Relaxed structures: Pd2InSb

In Pd2InSb, one In atom in 8 was replaced by Mg, Ga or Sn. All runs used one cell of 32 atoms, in which the atoms and the lattice relaxed.

Pd2InSb (P-6m2), relaxed in N12 (VASP):
{"group": "P-6m2", "cell": {"a": 4.064, "c": 5.541}, "sites": [["In", "1c", "1/3", "2/3", 0], ["Pd", "2g", 0, 0, 0.2544], ["Sb", "1f", "2/3", "1/3", 0.5]]}

Mg substituting for In in Pd2InSb (P-6m2), 1 in 8, relaxed in r2SCAN (our DFT code):
{"group": "P-6m2", "cell": {"a": 8.2, "c": 11.072}, "sites": [["In", "1b", 0, 0, 0.5], ["In", "3j", 0.5, 0.0001, 0], ["In", "3k", 0.0016, 0.5008, 0.5], ["Mg", "1a", 0, 0, 0], ["Pd", "2h", "1/3", "2/3", 0.1264], ["Pd", "2h", "1/3", "2/3", 0.3719], ["Pd", "6n", 0.3317, 0.1659, 0.3735], ["Pd", "6n", 0.3363, 0.1681, 0.1263], ["Sb", "2i", "2/3", "1/3", 0.2549], ["Sb", "6n", 0.165, 0.3301, 0.2462]]}

Mg substituting for In in Pd2InSb (P-6m2), 1 in 8, relaxed in PBEsol (our DFT code):
{"group": "P-6m2", "cell": {"a": 8.154, "c": 10.969}, "sites": [["In", "1b", 0, 0, 0.5], ["In", "3j", 0.5001, 0.0003, 0], ["In", "3k", 0.0014, 0.5007, 0.5], ["Mg", "1a", 0, 0, 0], ["Pd", "2h", "1/3", "2/3", 0.1264], ["Pd", "2h", "1/3", "2/3", 0.3721], ["Pd", "6n", 0.3319, 0.1659, 0.3735], ["Pd", "6n", 0.3357, 0.1679, 0.1263], ["Sb", "2i", "2/3", "1/3", 0.2541], ["Sb", "6n", 0.1653, 0.3307, 0.247]]}

Mg substituting for In in Pd2InSb (P-6m2), 1 in 8, relaxed in N12 (VASP):
{"group": "P-6m2", "cell": {"a": 8.11, "c": 11.083}, "sites": [["In", "1b", 0, 0, 0.5], ["In", "3j", 0.5002, 0.0003, 0], ["In", "3k", 0.0011, 0.5006, 0.5], ["Mg", "1a", 0, 0, 0], ["Pd", "2h", "1/3", "2/3", 0.1271], ["Pd", "2h", "1/3", "2/3", 0.3718], ["Pd", "6n", 0.3324, 0.1662, 0.373], ["Pd", "6n", 0.3335, 0.1667, 0.1267], ["Sb", "2i", "2/3", "1/3", 0.2523], ["Sb", "6n", 0.1655, 0.331, 0.2477]]}

Mg substituting for In in Pd2InSb (P-6m2), 1 in 8, relaxed in HSE06 (our DFT code):
{"group": "P-6m2", "cell": {"a": 8.171, "c": 11.089}, "sites": [["In", "1b", 0, 0, 0.5], ["In", "3j", 0.5004, 0.0008, 0], ["In", "3k", 0.0016, 0.5008, 0.5], ["Mg", "1a", 0, 0, 0], ["Pd", "2h", "1/3", "2/3", 0.1268], ["Pd", "2h", "1/3", "2/3", 0.3713], ["Pd", "6n", 0.332, 0.166, 0.3729], ["Pd", "6n", 0.335, 0.1675, 0.127], ["Sb", "2i", "2/3", "1/3", 0.2545], ["Sb", "6n", 0.1653, 0.3306, 0.2471]]}

Ga substituting for In in Pd2InSb (P-6m2), 1 in 8, relaxed in r2SCAN (our DFT code):
{"group": "P-6m2", "cell": {"a": 8.17, "c": 11.081}, "sites": [["Ga", "1a", 0, 0, 0], ["In", "1b", 0, 0, 0.5], ["In", "3j", 0.5015, 0.0029, 0], ["In", "3k", 0.5005, 0.0009, 0.5], ["Pd", "2h", "1/3", "2/3", 0.1267], ["Pd", "2h", "1/3", "2/3", 0.3738], ["Pd", "6n", 0.3163, 0.1582, 0.124], ["Pd", "6n", 0.3366, 0.1683, 0.3721], ["Sb", "2i", "2/3", "1/3", 0.2395], ["Sb", "6n", 0.1671, 0.3342, 0.252]]}

Ga substituting for In in Pd2InSb (P-6m2), 1 in 8, relaxed in PBEsol (our DFT code):
{"group": "P-6m2", "cell": {"a": 8.13, "c": 10.963}, "sites": [["Ga", "1a", 0, 0, 0], ["In", "1b", 0, 0, 0.5], ["In", "3j", 0.5016, 0.0033, 0], ["In", "3k", 0.5004, 0.0009, 0.5], ["Pd", "2h", "1/3", "2/3", 0.1265], ["Pd", "2h", "1/3", "2/3", 0.3738], ["Pd", "6n", 0.3165, 0.1583, 0.1241], ["Pd", "6n", 0.3365, 0.1683, 0.3722], ["Sb", "2i", "2/3", "1/3", 0.2402], ["Sb", "6n", 0.1672, 0.3343, 0.2519]]}

Ga substituting for In in Pd2InSb (P-6m2), 1 in 8, relaxed in HSE06 (our DFT code):
{"group": "P-6m2", "cell": {"a": 8.142, "c": 11.094}, "sites": [["Ga", "1a", 0, 0, 0], ["In", "1b", 0, 0, 0.5], ["In", "3j", 0.5017, 0.0035, 0], ["In", "3k", 0.5003, 0.0006, 0.5], ["Pd", "2h", "1/3", "2/3", 0.1272], ["Pd", "2h", "1/3", "2/3", 0.3731], ["Pd", "6n", 0.3159, 0.158, 0.1247], ["Pd", "6n", 0.3371, 0.1685, 0.3714], ["Sb", "2i", "2/3", "1/3", 0.2389], ["Sb", "6n", 0.1672, 0.3344, 0.2522]]}

Sn substituting for In in Pd2InSb (P-6m2), 1 in 8, relaxed in r2SCAN (our DFT code):
{"group": "P-6m2", "cell": {"a": 8.211, "c": 11.093}, "sites": [["In", "1b", 0, 0, 0.5], ["In", "3j", 0.0006, 0.5003, 0], ["In", "3k", 0.5003, 0.0006, 0.5], ["Pd", "2h", "1/3", "2/3", 0.1269], ["Pd", "2h", "1/3", "2/3", 0.3738], ["Pd", "6n", 0.33, 0.165, 0.1261], ["Pd", "6n", 0.3348, 0.1674, 0.373], ["Sb", "2i", "2/3", "1/3", 0.2457], ["Sb", "6n", 0.1672, 0.3345, 0.2517], ["Sn", "1a", 0, 0, 0]]}

Sn substituting for In in Pd2InSb (P-6m2), 1 in 8, relaxed in PBEsol (our DFT code):
{"group": "P-6m2", "cell": {"a": 8.173, "c": 10.968}, "sites": [["In", "1b", 0, 0, 0.5], ["In", "3j", 0.0003, 0.5001, 0], ["In", "3k", 0.5002, 0.0005, 0.5], ["Pd", "2h", "1/3", "2/3", 0.1267], ["Pd", "2h", "1/3", "2/3", 0.3738], ["Pd", "6n", 0.3301, 0.165, 0.1261], ["Pd", "6n", 0.3346, 0.1673, 0.3731], ["Sb", "2i", "2/3", "1/3", 0.2465], ["Sb", "6n", 0.1672, 0.3345, 0.2517], ["Sn", "1a", 0, 0, 0]]}

Sn substituting for In in Pd2InSb (P-6m2), 1 in 8, relaxed in N12 (VASP):
{"group": "P-6m2", "cell": {"a": 8.125, "c": 11.091}, "sites": [["In", "1b", 0, 0, 0.5], ["In", "3j", 0.5, 0.0001, 0], ["In", "3k", 0.0001, 0.5001, 0.5], ["Pd", "2h", "1/3", "2/3", 0.1272], ["Pd", "2h", "1/3", "2/3", 0.3731], ["Pd", "6n", 0.3295, 0.1647, 0.1266], ["Pd", "6n", 0.3354, 0.1677, 0.3725], ["Sb", "2i", "2/3", "1/3", 0.2452], ["Sb", "6n", 0.1671, 0.3343, 0.2516], ["Sn", "1a", 0, 0, 0]]}

Sn substituting for In in Pd2InSb (P-6m2), 1 in 8, relaxed in HSE06 (our DFT code):
{"group": "P-6m2", "cell": {"a": 8.181, "c": 11.104}, "sites": [["In", "1b", 0, 0, 0.5], ["In", "3j", 0.0008, 0.5004, 0], ["In", "3k", 0.5002, 0.0004, 0.5], ["Pd", "2h", "1/3", "2/3", 0.1276], ["Pd", "2h", "1/3", "2/3", 0.3731], ["Pd", "6n", 0.3295, 0.1648, 0.1265], ["Pd", "6n", 0.3351, 0.1675, 0.3723], ["Sb", "2i", "2/3", "1/3", 0.2448], ["Sb", "6n", 0.1671, 0.3343, 0.2516], ["Sn", "1a", 0, 0, 0]]}
